Relaxed structures from a DFT study of an adatom of Ta on free-standing monolayer 2H-WSe2

They can include metastable forms and reference structures, such as a clean host or a free molecule. Learned potentials proposed many of the starting structures, and made any amorphous part.

A slab (Se72TaW36, charge -2, net moment 1 μB), relaxed in r2SCAN+rVV10:
109
Lattice="19.7951 0 0 -9.8975 17.143 0 0 0 19" pbc="T T F"
Se 1.624 16.175 7.338
Se 6.58 1.91 7.426
Se 9.889 1.912 7.362
Se 13.21 1.909 7.351
Se 16.54 1.895 7.42
Se 4.948 4.746 7.439
Se -1.643 4.797 7.391
Se 1.67 4.771 7.441
Se 8.243 4.771 7.392
Se 11.547 4.776 7.367
Se 14.859 4.762 7.37
Se -3.301 7.646 7.369
Se 0.008 7.617 7.397
Se 3.307 7.615 7.407
Se 6.607 7.624 7.41
Se 9.898 7.638 7.406
Se 13.191 7.638 7.387
Se -4.964 10.503 7.406
Se -1.658 10.485 7.378
Se 1.649 10.469 7.378
Se 4.959 10.468 7.41
Se -3.337 13.349 7.43
Se -0.016 13.324 7.365
Se 3.301 13.315 7.382
Se 6.604 13.304 7.447
Se -1.67 16.185 7.375
Se 4.912 16.162 7.362
Se 0.07 2.001 7.466
Se 8.273 10.498 7.461
Se 11.534 10.508 7.463
Se -6.652 13.392 7.547
Se 8.203 16.071 7.484
Se -5.003 16.199 7.515
Se 3.301 1.86 7.551
Se 9.938 13.376 7.594
Se -8.451 16.317 7.969
W 11.555 2.857 9.015
W 14.85 2.855 9.035
W 9.903 5.717 9.048
W 13.204 5.716 9.03
W -3.308 5.756 9.038
W -4.944 8.58 9.048
W -1.651 8.586 9.044
W -0.001 11.427 9.039
W 1.633 14.28 9.022
W 0 17.138 9.018
W 3.25 17.134 9.007
W -1.622 2.941 9.088
W 4.972 2.866 9.138
W 8.263 2.864 9.053
W -0.003 5.733 9.082
W 3.309 5.739 9.097
W 6.612 5.723 9.075
W 1.651 8.584 9.058
W 4.95 8.568 9.073
W 8.25 8.564 9.087
W 11.552 8.566 9.079
W -6.575 11.412 9.122
W -3.29 11.424 9.066
W 3.284 11.416 9.053
W 6.574 11.409 9.107
W -1.639 14.283 9.05
W 4.919 14.275 9.069
W -3.255 17.139 9.087
W 6.514 17.089 9.057
W 19.273 0.304 9.237
W 1.726 2.937 9.174
W 9.901 11.421 9.172
W 8.184 14.17 9.208
W -4.925 14.282 9.167
W 3.414 0.025 9.299
W 11.579 14.214 9.338
Se 9.924 1.9 10.688
Se 13.193 1.899 10.678
Se 16.482 1.909 10.725
Se -1.691 4.833 10.741
Se 8.272 4.762 10.721
Se 11.562 4.751 10.691
Se 14.848 4.759 10.692
Se -3.298 7.638 10.713
Se -0.007 7.647 10.722
Se 3.296 7.648 10.742
Se 6.598 7.617 10.743
Se 9.907 7.599 10.734
Se 13.214 7.6 10.714
Se -4.91 10.443 10.744
Se -1.634 10.475 10.716
Se 1.635 10.483 10.72
Se 4.91 10.456 10.743
Se 0.01 13.328 10.703
Se 3.258 13.327 10.708
Se -1.591 16.184 10.717
Se 1.63 16.185 10.685
Se 4.839 16.196 10.712
Se 6.661 1.912 10.755
Se 4.977 4.797 10.764
Se 1.668 4.863 10.796
Se 8.222 10.438 10.783
Se 11.572 10.43 10.786
Se -3.235 13.307 10.754
Se 6.48 13.256 10.811
Se -4.755 16.181 10.844
Se 3.356 1.972 10.874
Se -6.487 13.21 10.868
Se 9.86 13.274 10.91
Se 0.032 2.177 10.986
Se 7.896 16.014 10.963
Se -7.661 15.93 11.311
Ta -9.783 16.961 11.662

A slab (Se72TaW36, charge -2, net moment 5 μB), relaxed in r2SCAN+rVV10:
109
Lattice="19.7951 0 0 -9.8975 17.143 0 0 0 19" pbc="T T F"
Se 9.898 1.904 7.037
Se 8.247 4.762 7.041
Se 11.549 4.761 7.042
Se 0 7.61 7.047
Se 6.599 7.62 7.038
Se 9.898 7.621 7.042
Se 13.197 7.62 7.039
Se -1.649 10.475 7.045
Se 1.65 10.476 7.045
Se -3.306 13.337 7.045
Se 0.001 13.333 7.044
Se 3.307 13.337 7.046
Se -1.651 16.188 7.049
Se 1.653 16.188 7.049
Se 3.296 1.903 7.064
Se 6.592 1.906 7.057
Se 13.205 1.906 7.058
Se 16.5 1.902 7.065
Se -1.643 4.74 7.079
Se 1.644 4.74 7.079
Se 4.947 4.755 7.058
Se 14.849 4.755 7.058
Se -3.295 7.617 7.051
Se 3.296 7.617 7.05
Se -4.948 10.479 7.05
Se 4.949 10.479 7.05
Se 8.254 10.482 7.058
Se 11.542 10.482 7.058
Se -6.614 13.349 7.079
Se 6.615 13.349 7.08
Se 9.898 13.337 7.063
Se -4.97 16.196 7.078
Se 4.971 16.196 7.079
Se 0 1.863 7.158
Se -8.283 16.21 7.155
Se 8.283 16.21 7.156
W 6.605 -0.001 8.717
W 9.898 0.007 8.707
W 13.19 -0.001 8.718
W 4.942 2.853 8.728
W 8.259 2.858 8.708
W 11.537 2.858 8.708
W 14.854 2.852 8.729
W -3.301 5.719 8.719
W 0 5.725 8.734
W 3.302 5.719 8.719
W 6.605 5.723 8.709
W 9.898 5.714 8.704
W 13.191 5.723 8.709
W -1.639 8.572 8.712
W 1.64 8.572 8.712
W 4.956 8.567 8.708
W 8.244 8.562 8.709
W 11.552 8.562 8.709
W 14.84 8.567 8.708
W -6.594 11.423 8.719
W -3.292 11.436 8.711
W 0 11.428 8.708
W 3.293 11.436 8.711
W 6.595 11.423 8.719
W 9.898 11.439 8.73
W -4.937 14.28 8.733
W -1.653 14.276 8.71
W 1.654 14.276 8.711
W 4.938 14.28 8.734
W 3.31 0.039 8.759
W 16.485 0.039 8.76
W 1.69 2.848 8.76
W 18.106 2.848 8.76
W 8.279 14.257 8.759
W 11.517 14.257 8.759
W -9.897 17.14 8.86
Se 3.324 1.918 10.443
Se 6.611 1.909 10.378
Se 9.898 1.905 10.377
Se 13.184 1.909 10.379
Se 16.472 1.918 10.444
Se -1.66 4.784 10.397
Se 1.661 4.784 10.397
Se 4.96 4.77 10.379
Se 8.251 4.763 10.371
Se 11.544 4.763 10.371
Se 14.836 4.77 10.379
Se -3.299 7.628 10.374
Se 0.001 7.63 10.389
Se 3.3 7.628 10.374
Se 6.599 7.619 10.378
Se 9.898 7.615 10.372
Se 13.197 7.619 10.379
Se -4.941 10.471 10.374
Se -1.647 10.478 10.375
Se 1.648 10.477 10.375
Se 4.941 10.471 10.374
Se 8.247 10.464 10.38
Se 11.549 10.464 10.38
Se -6.584 13.313 10.395
Se -3.289 13.328 10.388
Se 0 13.331 10.374
Se 3.289 13.327 10.389
Se 6.585 13.313 10.395
Se 9.898 13.306 10.446
Se -4.923 16.189 10.395
Se -1.641 16.186 10.373
Se 1.641 16.186 10.373
Se 4.923 16.189 10.396
Se 0.001 2.043 10.542
Se -8.126 16.121 10.543
Se 8.126 16.121 10.544
Ta -9.897 17.14 11.963

A slab (Se72TaW36, net moment 1 μB), relaxed in r2SCAN+rVV10:
109
Lattice="19.7951 0 0 -9.8975 17.143 0 0 0 19" pbc="T T F"
Se 0.004 1.977 6.69
Se -6.533 13.3 6.689
Se 9.869 13.317 6.734
Se -8.275 16.175 6.651
Se 8.22 16.174 6.735
Se 3.287 1.853 6.776
Se 6.584 1.896 6.789
Se 9.884 1.9 6.801
Se 13.185 1.903 6.794
Se 16.484 1.904 6.767
Se 4.944 4.747 6.789
Se -1.654 4.78 6.767
Se 1.661 4.778 6.767
Se 8.238 4.752 6.8
Se 11.536 4.755 6.795
Se 14.839 4.762 6.783
Se -3.295 7.621 6.778
Se 0.01 7.63 6.778
Se 3.31 7.625 6.792
Se 6.599 7.611 6.801
Se 9.89 7.609 6.794
Se 13.194 7.612 6.783
Se -4.935 10.463 6.767
Se -1.635 10.478 6.778
Se 1.664 10.484 6.793
Se 4.96 10.479 6.802
Se 8.26 10.471 6.797
Se 11.541 10.465 6.766
Se -3.279 13.334 6.767
Se 0.011 13.339 6.792
Se 3.308 13.342 6.802
Se 6.599 13.333 6.79
Se -4.998 16.205 6.775
Se -1.664 16.193 6.789
Se 1.644 16.194 6.801
Se 4.951 16.203 6.798
W 0.007 0.042 8.31
W -8.206 14.27 8.308
W 16.521 0.017 8.437
W 4.924 2.832 8.444
W -1.645 2.857 8.41
W 1.639 2.851 8.409
W 14.845 2.857 8.448
W -3.299 5.716 8.442
W 0.004 5.719 8.434
W 3.3 5.712 8.449
W -4.947 8.57 8.442
W -1.644 8.574 8.444
W 11.547 8.569 8.447
W -6.596 11.433 8.41
W -3.292 11.429 8.433
W 9.925 11.441 8.436
W -4.959 14.279 8.409
W -1.651 14.287 8.449
W 8.258 14.292 8.431
W -6.735 17.063 8.431
W -3.333 17.133 8.444
W 13.194 0.004 8.464
W 8.23 2.846 8.463
W 11.538 2.854 8.463
W 6.587 5.702 8.463
W 9.891 5.708 8.463
W 13.192 5.711 8.452
W 1.656 8.575 8.453
W 4.955 8.572 8.464
W 8.25 8.567 8.463
W 0.007 11.432 8.453
W 3.31 11.435 8.464
W 6.615 11.437 8.462
W 1.654 14.29 8.464
W 4.964 14.295 8.463
W -0.016 17.139 8.463
Se 3.24 1.831 10.085
Se 0.023 1.883 10.062
Se 6.563 1.884 10.118
Se 9.883 1.9 10.128
Se 13.198 1.91 10.124
Se 16.514 1.921 10.099
Se 1.647 4.745 10.094
Se 4.928 4.733 10.118
Se -1.64 4.751 10.093
Se 8.236 4.751 10.128
Se 11.545 4.76 10.125
Se 14.85 4.764 10.111
Se -3.296 7.621 10.107
Se 0.002 7.616 10.109
Se 3.299 7.614 10.12
Se 6.598 7.61 10.128
Se 9.903 7.618 10.123
Se 13.2 7.621 10.111
Se -4.953 10.489 10.093
Se -1.651 10.479 10.109
Se 1.654 10.478 10.122
Se 4.962 10.48 10.127
Se 8.275 10.486 10.115
Se 11.57 10.483 10.099
Se -3.315 13.339 10.094
Se -0.004 13.335 10.12
Se 3.31 13.342 10.127
Se 6.618 13.344 10.12
Se -6.605 13.364 10.062
Se 9.921 13.378 10.139
Se -5.042 16.175 10.085
Se -1.685 16.186 10.118
Se 1.642 16.194 10.129
Se 4.971 16.209 10.115
Se 8.299 16.187 10.14
Ta -8.882 15.822 10.379
Se -7.814 16.445 12.349

A slab (Se72TaW36, net moment 1 μB), relaxed in HSE06:
109
Lattice="19.7233 0 0 -9.8616 17.0809 0 0 0 19" pbc="T T F"
Se -8.243 16.117 6.647
Se 16.424 1.897 6.747
Se 0.004 1.968 6.676
Se -1.647 4.763 6.746
Se 1.654 4.76 6.747
Se -4.917 10.426 6.746
Se 11.499 10.428 6.747
Se -6.511 13.253 6.676
Se -3.268 13.286 6.747
Se 9.835 13.269 6.718
Se 8.191 16.117 6.718
Se 3.274 1.846 6.759
Se 6.559 1.888 6.769
Se 9.848 1.894 6.777
Se 13.138 1.896 6.771
Se 4.926 4.729 6.768
Se 8.208 4.735 6.777
Se 11.494 4.738 6.772
Se 14.786 4.745 6.761
Se -3.283 7.593 6.756
Se 0.01 7.602 6.756
Se 3.298 7.597 6.769
Se 6.575 7.584 6.778
Se 9.855 7.582 6.771
Se 13.146 7.585 6.761
Se -1.629 10.44 6.756
Se 1.658 10.446 6.77
Se 4.944 10.442 6.779
Se 8.232 10.434 6.777
Se 0.011 13.291 6.769
Se 3.297 13.294 6.778
Se 6.578 13.287 6.771
Se -4.982 16.146 6.759
Se -1.66 16.135 6.768
Se 1.638 16.136 6.778
Se 4.935 16.145 6.777
W 0.003 0.043 8.297
W -8.178 14.215 8.296
W 13.146 0.004 8.438
W 16.461 0.019 8.415
W -1.641 2.848 8.389
W 1.632 2.843 8.389
W 4.906 2.821 8.422
W 8.201 2.836 8.437
W 11.497 2.844 8.436
W 14.791 2.848 8.423
W -3.287 5.696 8.417
W 0.004 5.699 8.409
W 3.288 5.692 8.424
W 6.564 5.682 8.437
W 9.855 5.687 8.436
W 13.144 5.69 8.425
W -4.928 8.538 8.417
W -1.638 8.543 8.418
W 1.65 8.545 8.427
W 4.938 8.541 8.437
W 8.221 8.536 8.438
W 11.506 8.538 8.423
W -6.572 11.388 8.389
W -3.28 11.387 8.409
W 0.007 11.39 8.427
W 3.299 11.393 8.437
W 6.591 11.396 8.438
W 9.891 11.398 8.415
W -4.94 14.225 8.389
W -1.644 14.235 8.424
W 1.648 14.239 8.437
W 4.947 14.243 8.438
W 8.231 14.241 8.411
W -6.703 17.006 8.413
W -3.321 17.072 8.422
W -0.015 17.077 8.437
Se 0.02 1.882 10.04
Se -6.577 13.31 10.04
Se 3.228 1.829 10.062
Se 6.542 1.879 10.092
Se 9.848 1.893 10.098
Se 13.15 1.903 10.094
Se 16.451 1.917 10.074
Se -1.635 4.737 10.066
Se 1.64 4.732 10.068
Se 4.911 4.718 10.09
Se 8.207 4.734 10.098
Se 11.503 4.743 10.095
Se 14.795 4.747 10.082
Se -3.284 7.593 10.079
Se 0.002 7.589 10.08
Se 3.288 7.588 10.09
Se 6.574 7.583 10.098
Se 9.867 7.589 10.094
Se 13.153 7.592 10.082
Se -4.933 10.449 10.066
Se -1.644 10.44 10.08
Se 1.648 10.44 10.091
Se 4.943 10.442 10.097
Se 8.244 10.446 10.087
Se 11.53 10.442 10.074
Se -3.3 13.288 10.067
Se -0.003 13.287 10.09
Se 3.297 13.293 10.098
Se 6.593 13.296 10.092
Se 9.883 13.327 10.116
Se -5.02 16.114 10.062
Se -1.676 16.127 10.089
Se 1.636 16.135 10.098
Se 8.265 16.129 10.116
Se 4.951 16.15 10.087
Ta -8.843 15.77 10.379
Se -7.788 16.384 12.353

A slab (Se72TaW36, net moment 1 μB), relaxed in HSE06:
109
Lattice="19.7233 0 0 -9.8616 17.0809 0 0 0 19" pbc="T T F"
Se 9.861 1.891 7.43
Se 8.212 4.716 7.408
Se 11.511 4.716 7.408
Se -3.276 7.566 7.395
Se 0 7.551 7.428
Se 3.277 7.566 7.395
Se 6.568 7.559 7.376
Se 9.861 7.559 7.364
Se 13.155 7.559 7.375
Se -4.914 10.421 7.356
Se -1.637 10.429 7.38
Se 1.639 10.429 7.38
Se 4.915 10.422 7.357
Se 8.216 10.42 7.354
Se 11.508 10.42 7.353
Se -6.558 13.276 7.394
Se -3.286 13.297 7.398
Se 0.001 13.293 7.394
Se 3.288 13.298 7.399
Se 6.559 13.277 7.395
Se 9.862 13.286 7.385
Se -1.648 16.141 7.428
Se 1.649 16.142 7.429
Se 6.544 1.895 7.466
Se 13.178 1.895 7.466
Se 4.921 4.699 7.45
Se 14.802 4.7 7.45
Se -8.13 16.131 7.454
Se 8.134 16.135 7.46
Se -4.938 16.158 7.473
Se 4.939 16.159 7.473
Se 3.213 1.909 7.601
Se 16.508 1.91 7.6
Se -1.628 4.677 7.555
Se 1.627 4.676 7.555
Se -0.002 1.785 7.831
W 4.932 8.537 9.032
W 8.22 8.524 9.02
W 11.503 8.524 9.019
W 14.791 8.537 9.031
W 6.562 11.348 9.02
W 13.162 11.346 9.019
W -3.286 11.378 9.036
W 0.001 11.386 9.043
W 3.286 11.379 9.036
W 9.862 11.361 9.021
W 8.22 2.84 9.095
W 11.502 2.84 9.095
W 3.315 5.719 9.106
W 6.58 5.685 9.07
W 9.861 5.682 9.053
W 13.142 5.686 9.07
W 16.407 5.72 9.106
W -1.645 8.547 9.059
W 1.645 8.547 9.059
W -4.921 14.218 9.082
W -1.639 14.226 9.068
W 1.64 14.227 9.068
W 4.923 14.219 9.083
W 8.201 14.189 9.069
W 11.523 14.189 9.067
W -3.269 17.074 9.12
W 0 17.074 9.091
W 3.27 17.074 9.121
W 4.937 2.844 9.17
W 14.785 2.846 9.17
W 0 5.729 9.172
W 9.869 16.708 9.173
W -6.528 17.066 9.204
W 6.525 17.07 9.205
W -1.667 2.9 9.341
W 1.663 2.899 9.342
Se 8.23 4.754 10.734
Se 11.493 4.755 10.734
Se -3.311 7.644 10.726
Se 3.311 7.644 10.727
Se 6.585 7.604 10.699
Se 9.862 7.593 10.691
Se 13.139 7.604 10.698
Se -4.928 10.423 10.694
Se -1.646 10.449 10.706
Se 1.647 10.449 10.707
Se 4.929 10.424 10.694
Se 8.218 10.413 10.678
Se 11.506 10.413 10.678
Se -6.556 13.2 10.71
Se 6.557 13.201 10.712
Se 9.863 13.217 10.718
Se -3.275 13.253 10.722
Se 0 13.266 10.723
Se 3.276 13.254 10.723
Se 6.612 1.891 10.79
Se 9.861 1.891 10.755
Se 13.11 1.891 10.79
Se 4.966 4.781 10.778
Se 14.757 4.782 10.778
Se -1.726 4.927 10.846
Se 1.726 4.926 10.845
Se 0 7.669 10.76
Se -4.854 16.078 10.8
Se -1.621 16.104 10.756
Se 1.622 16.105 10.756
Se 4.854 16.078 10.802
Se 3.346 1.891 10.9
Se 16.374 1.894 10.901
Se -8.023 15.943 10.908
Se 8.026 15.945 10.905
Se -0.001 2.703 11.455
Ta 0.002 0.373 11.647

A slab (Se72TaW36, charge -1), relaxed in HSE06:
109
Lattice="19.7233 0 0 -9.8616 17.0809 0 0 0 19" pbc="T T F"
Se 8.409 15.949 7.391
Se 3.321 1.899 7.623
Se -0.027 1.955 7.637
Se 16.454 2.169 7.567
Se 4.983 4.732 7.636
Se 1.679 4.751 7.587
Se -3.312 7.611 7.633
Se 0 7.631 7.575
Se 3.319 7.589 7.598
Se 6.613 7.567 7.647
Se -4.958 10.443 7.642
Se 4.95 10.433 7.628
Se -1.672 10.459 7.609
Se 1.628 10.45 7.587
Se -6.585 13.28 7.635
Se -3.302 13.298 7.642
Se -8.179 16.132 7.6
Se -4.913 16.134 7.645
Se 6.634 1.893 7.686
Se 8.277 4.707 7.714
Se 14.778 4.749 7.745
Se -1.63 4.809 7.668
Se 9.883 7.548 7.699
Se 13.134 7.573 7.696
Se 8.219 10.424 7.665
Se 11.492 10.421 7.665
Se 9.853 13.241 7.654
Se -0.019 13.302 7.666
Se 3.263 13.312 7.725
Se 6.489 13.298 7.69
Se -1.627 16.142 7.712
Se 9.958 1.878 7.801
Se 11.547 4.652 7.78
Se 1.641 16.128 7.78
Se 4.839 16.151 7.829
Se 13.289 1.78 8.022
W 16.725 0.139 8.841
W 0.065 5.761 9.248
W 1.651 8.549 9.24
W 9.847 17.06 9.201
W 3.295 0.004 9.287
W 4.952 2.843 9.306
W 1.673 2.868 9.264
W 3.311 5.692 9.263
W 6.599 5.683 9.324
W -3.278 5.77 9.343
W 4.948 8.526 9.28
W 8.225 8.526 9.33
W 11.502 8.549 9.349
W -4.933 8.564 9.319
W -1.645 8.564 9.265
W 3.26 11.329 9.277
W -3.309 11.394 9.292
W -0.023 11.369 9.279
W 6.571 11.378 9.319
W 9.857 11.372 9.328
W 13.131 11.394 9.312
W -8.225 14.244 9.283
W -4.951 14.234 9.304
W -1.678 14.213 9.335
W 8.183 14.231 9.27
W -3.304 17.074 9.34
W 8.247 2.825 9.394
W -1.664 2.948 9.37
W 9.891 5.672 9.392
W 13.148 5.713 9.399
W 1.563 14.202 9.402
W 4.881 14.194 9.441
W -0.025 17.042 9.439
W 11.56 2.817 9.505
W 14.987 2.97 9.545
W 3.126 16.853 9.67
Se 8.086 16.243 10.841
Ta 15.541 0.485 10.919
Se 0.032 1.889 10.905
Se 3.283 1.904 10.944
Se 1.669 4.759 10.922
Se -1.533 4.912 10.949
Se 0.027 7.636 10.915
Se 3.285 7.588 10.916
Se -1.659 10.435 10.94
Se 1.619 10.396 10.931
Se 9.837 13.316 10.945
Se -8.26 16.159 10.917
Se 6.552 1.889 11.007
Se 4.928 4.746 10.956
Se 8.214 4.744 11.028
Se 6.566 7.585 10.973
Se 9.861 7.601 11.015
Se 13.156 7.646 11.016
Se -3.26 7.667 10.976
Se 4.918 10.406 10.95
Se 8.21 10.429 10.987
Se -4.94 10.463 10.97
Se 11.501 10.459 10.996
Se 3.196 13.111 10.993
Se -0.081 13.201 11.003
Se -6.604 13.301 10.963
Se -3.332 13.268 10.975
Se 6.596 13.265 10.999
Se -4.97 16.125 10.975
Se -1.729 16.09 11.029
Se 9.851 1.873 11.105
Se 11.527 4.763 11.098
Se 14.819 4.916 11.092
Se 13.266 1.858 11.205
Se 1.406 15.986 11.209
Se 16.651 2.58 11.568
Se 4.414 15.624 11.609

A slab (Se72TaW36, charge -1), relaxed in HSE06:
109
Lattice="19.7233 0 0 -9.8616 17.0809 0 0 0 19" pbc="T T F"
Se 9.862 1.909 7.439
Se 8.215 4.744 7.426
Se 11.508 4.744 7.426
Se -3.272 7.568 7.419
Se 3.273 7.568 7.419
Se 6.571 7.587 7.401
Se 9.862 7.595 7.394
Se 13.153 7.587 7.401
Se -4.905 10.426 7.387
Se -1.633 10.426 7.403
Se 1.634 10.426 7.403
Se 4.906 10.426 7.387
Se 8.22 10.46 7.391
Se 11.504 10.46 7.391
Se -6.519 13.273 7.405
Se -3.272 13.297 7.422
Se 0 13.289 7.41
Se 3.272 13.297 7.422
Se 6.519 13.273 7.405
Se -1.637 16.146 7.44
Se 1.638 16.146 7.44
Se 6.561 1.911 7.479
Se 13.163 1.911 7.479
Se 4.925 4.728 7.47
Se 14.799 4.728 7.471
Se 0 7.544 7.457
Se 9.862 13.355 7.465
Se -8.067 16.156 7.515
Se -4.897 16.156 7.48
Se 4.897 16.157 7.48
Se 8.068 16.156 7.514
Se 3.256 1.921 7.603
Se 16.468 1.921 7.603
Se -1.626 4.67 7.564
Se 1.626 4.67 7.564
Se 0 1.633 7.989
W 8.218 8.555 9.049
W 11.506 8.555 9.049
W 6.614 -0.001 9.134
W 9.862 0.009 9.101
W 13.11 -0.001 9.134
W 8.231 2.861 9.107
W 11.493 2.861 9.107
W -3.302 5.724 9.13
W 3.302 5.724 9.13
W 6.586 5.71 9.09
W 9.862 5.708 9.072
W 13.137 5.71 9.09
W -4.923 8.541 9.059
W -1.644 8.546 9.084
W 1.644 8.546 9.084
W 4.924 8.541 9.059
W -6.541 11.363 9.052
W -3.271 11.379 9.062
W 0 11.385 9.066
W 3.272 11.379 9.062
W 6.541 11.363 9.052
W 9.862 11.4 9.062
W -8.096 14.198 9.107
W -4.897 14.222 9.109
W -1.626 14.232 9.086
W 1.626 14.232 9.086
W 4.898 14.222 9.109
W 8.097 14.198 9.106
W 3.437 0.026 9.229
W 16.287 0.026 9.229
W 4.958 2.868 9.18
W 14.765 2.868 9.18
W 0 5.707 9.19
W 9.862 16.433 9.242
W 1.711 2.901 9.341
W 18.013 2.901 9.341
Se 6.586 7.623 10.724
Se 9.862 7.619 10.714
Se 13.138 7.623 10.724
Se -4.913 10.425 10.722
Se -1.639 10.446 10.733
Se 1.64 10.446 10.733
Se 4.913 10.425 10.721
Se 8.216 10.446 10.709
Se 11.508 10.446 10.709
Se -3.253 13.257 10.744
Se 0 13.268 10.745
Se 3.254 13.257 10.744
Se 9.862 13.286 10.735
Se 6.631 1.908 10.8
Se 9.862 1.908 10.767
Se 13.093 1.908 10.8
Se 4.971 4.802 10.793
Se 8.234 4.774 10.75
Se 11.49 4.774 10.75
Se 14.752 4.802 10.793
Se -3.304 7.641 10.753
Se 3.304 7.641 10.753
Se 0 7.653 10.776
Se -6.506 13.198 10.763
Se 6.506 13.198 10.763
Se -4.797 16.085 10.838
Se -1.606 16.115 10.77
Se 1.606 16.115 10.77
Se 4.798 16.085 10.837
Se 3.392 1.922 10.914
Se 16.332 1.922 10.914
Se -1.715 4.9 10.873
Se 1.715 4.901 10.873
Se -7.889 15.961 10.984
Se 7.89 15.96 10.983
Se 0.001 2.528 11.324
Ta 0 0.18 11.613

A slab (Se72TaW36, net moment 1 μB), relaxed in HSE06:
109
Lattice="19.7233 0 0 -9.8616 17.0809 0 0 0 19" pbc="T T F"
Se 8.37 16.032 7.419
Se 1.681 4.741 7.527
Se -0.004 7.622 7.499
Se 3.321 7.583 7.517
Se 1.624 10.441 7.5
Se 4.957 10.426 7.539
Se -1.677 10.456 7.534
Se 3.311 1.899 7.578
Se 6.627 1.898 7.617
Se -0.027 1.953 7.605
Se 16.455 2.092 7.589
Se 4.984 4.73 7.565
Se 8.279 4.714 7.637
Se -1.637 4.78 7.616
Se -3.314 7.599 7.571
Se 6.619 7.566 7.569
Se 9.889 7.552 7.625
Se 13.141 7.569 7.631
Se -4.962 10.445 7.578
Se 8.229 10.428 7.591
Se 11.493 10.43 7.602
Se -6.598 13.297 7.586
Se -3.312 13.304 7.574
Se -0.023 13.303 7.573
Se 3.263 13.285 7.616
Se 6.515 13.295 7.61
Se 9.843 13.272 7.599
Se -4.93 16.144 7.593
Se -1.634 16.15 7.628
Se -8.213 16.154 7.587
Se 9.955 1.897 7.709
Se 11.552 4.665 7.704
Se 14.793 4.719 7.704
Se 1.641 16.139 7.68
Se 4.808 16.084 7.653
Se 13.281 1.822 7.908
W 16.532 0.039 8.887
W 19.697 0.035 9.213
W 4.954 2.85 9.246
W 1.669 2.872 9.226
W 3.316 5.695 9.193
W 0.065 5.759 9.179
W 1.652 8.545 9.158
W 4.95 8.526 9.198
W -1.643 8.562 9.193
W 3.264 11.321 9.185
W -3.307 11.398 9.222
W -0.018 11.374 9.193
W 6.569 11.373 9.239
W -4.952 14.242 9.247
W 8.172 14.243 9.228
W 11.484 14.25 9.246
W 3.288 0.013 9.25
W 6.562 0 9.274
W 8.249 2.832 9.316
W -1.633 2.932 9.342
W 6.601 5.685 9.25
W 9.893 5.675 9.319
W 13.153 5.706 9.336
W -3.272 5.759 9.288
W 8.229 8.527 9.254
W 11.505 8.548 9.281
W -4.93 8.562 9.255
W 9.853 11.383 9.263
W 13.131 11.4 9.252
W -1.671 14.221 9.253
W 1.585 14.2 9.291
W 4.874 14.185 9.338
W -0.015 17.06 9.338
W 11.558 2.822 9.422
W 14.969 2.921 9.505
W 3.203 16.883 9.505
Se 0.033 7.641 10.842
Se 3.289 7.596 10.839
Se 1.621 10.398 10.844
Se 8.068 16.235 10.824
Se 0.05 1.921 10.906
Se 3.296 1.917 10.901
Se 6.563 1.895 10.939
Se 1.678 4.781 10.864
Se 4.934 4.757 10.891
Se -1.516 4.928 10.89
Se 6.568 7.59 10.896
Se 9.861 7.603 10.944
Se -3.256 7.669 10.913
Se -1.65 10.441 10.863
Se 4.915 10.404 10.868
Se 8.207 10.429 10.913
Se -4.935 10.465 10.905
Se 11.499 10.459 10.93
Se 3.198 13.107 10.896
Se -0.059 13.217 10.91
Se -6.6 13.302 10.911
Se -3.317 13.275 10.904
Se 6.576 13.251 10.923
Se 9.825 13.312 10.899
Se -4.957 16.131 10.921
Se -1.701 16.098 10.947
Se -8.256 16.161 10.891
Se 9.855 1.874 11.02
Se 8.216 4.748 10.955
Se 11.525 4.761 11.026
Se 14.819 4.897 11.028
Se 13.158 7.644 10.951
Ta 15.6 0.53 11.061
Se 13.239 1.825 11.145
Se 1.473 16.015 11.063
Se 4.437 15.618 11.489
Se 16.703 2.624 11.581
